Relaxed crystal structures

LiGa6As9 (F-43m), relaxed in r2SCAN:
{"group": "F-43m", "cell": {"a": 11.354}, "sites": [["As", "4a", 0, 0, 0], ["Li", "4b", 0.5, 0.5, 0.5], ["Ga", "24g", -0.0153, 0.25, 0.25], ["As", "16e", 0.1293, 0.1293, 0.1293], ["As", "16e", 0.62, 0.62, 0.62]]}

ZnGa6PbAs8 (F-43m), relaxed in r2SCAN:
{"group": "F-43m", "cell": {"a": 11.488}, "sites": [["Pb", "4a", 0, 0, 0], ["Zn", "4b", 0.5, 0.5, 0.5], ["Ga", "24g", -0.0084, 0.25, 0.25], ["As", "16e", 0.1343, 0.1343, 0.1343], ["As", "16e", 0.6227, 0.6227, 0.6227]]}

HgGa6GeAs8 (F-43m), relaxed in r2SCAN:
{"group": "F-43m", "cell": {"a": 11.473}, "sites": [["Ge", "4a", 0, 0, 0], ["Hg", "4b", 0.5, 0.5, 0.5], ["Ga", "24g", -0.0078, 0.25, 0.25], ["As", "16e", 0.1265, 0.1265, 0.1265], ["As", "16e", 0.6277, 0.6277, 0.6277]]}

CdGa6GeAs8 (F-43m), relaxed in r2SCAN:
{"group": "F-43m", "cell": {"a": 11.469}, "sites": [["Ge", "4a", 0, 0, 0], ["Cd", "4b", 0.5, 0.5, 0.5], ["Ga", "24g", -0.0086, 0.25, 0.25], ["As", "16e", 0.1264, 0.1264, 0.1264], ["As", "16e", 0.6274, 0.6274, 0.6274]]}

LiGa4PbAs3 (P-43m), relaxed in r2SCAN:
{"group": "P-43m", "cell": {"a": 5.94}, "sites": [["Pb", "1a", 0, 0, 0], ["Li", "1b", 0.5, 0.5, 0.5], ["As", "3c", 0, 0.5, 0.5], ["Ga", "4e", 0.2479, 0.2479, 0.2479]]}

MgGa6GeAs8 (F-43m), relaxed in r2SCAN:
{"group": "F-43m", "cell": {"a": 11.433}, "sites": [["Ge", "4a", 0, 0, 0], ["Mg", "4b", 0.5, 0.5, 0.5], ["Ga", "24g", -0.0091, 0.25, 0.25], ["As", "16e", 0.1264, 0.1264, 0.1264], ["As", "16e", 0.6258, 0.6258, 0.6258]]}

Ga8GeAs6Te (F-43m), relaxed in r2SCAN:
{"group": "F-43m", "cell": {"a": 11.482}, "sites": [["Te", "4a", 0, 0, 0], ["Ge", "4b", 0.5, 0.5, 0.5], ["As", "24g", -0.0043, 0.25, 0.25], ["Ga", "16e", 0.1352, 0.1352, 0.1352], ["Ga", "16e", 0.6202, 0.6202, 0.6202]]}

CdGa6GeAs8 (Imm2), relaxed in r2SCAN:
{"group": "Imm2", "cell": {"a": 8.102, "b": 8.111, "c": 11.435}, "sites": [["Cd", "2a", 0, 0, 0], ["Ge", "2b", 0, 0.5, 0.5099], ["Ga", "2b", 0, 0.5, 0.0016], ["Ga", "2a", 0, 0, 0.5098], ["Ga", "8e", 0.2583, 0.2499, 0.255], ["As", "4c", 0.2532, 0, 0.1334], ["As", "4c", 0.2521, 0, 0.6306], ["As", "4d", 0, 0.2587, 0.8775], ["As", "4d", 0, 0.249, 0.3791]]}

CdGa6GeAs8 (P-42m), relaxed in r2SCAN:
{"group": "P-42m", "cell": {"a": 5.733, "c": 11.379}, "sites": [["Cd", "1a", 0, 0, 0], ["Ge", "1d", 0.5, 0.5, 0], ["Ga", "1c", 0, 0, 0.5], ["Ga", "1b", 0.5, 0.5, 0.5], ["Ga", "4m", 0, 0.5, 0.2531], ["As", "4n", 0.2596, 0.2596, 0.1304], ["As", "4n", 0.2465, 0.2465, 0.6234]]}
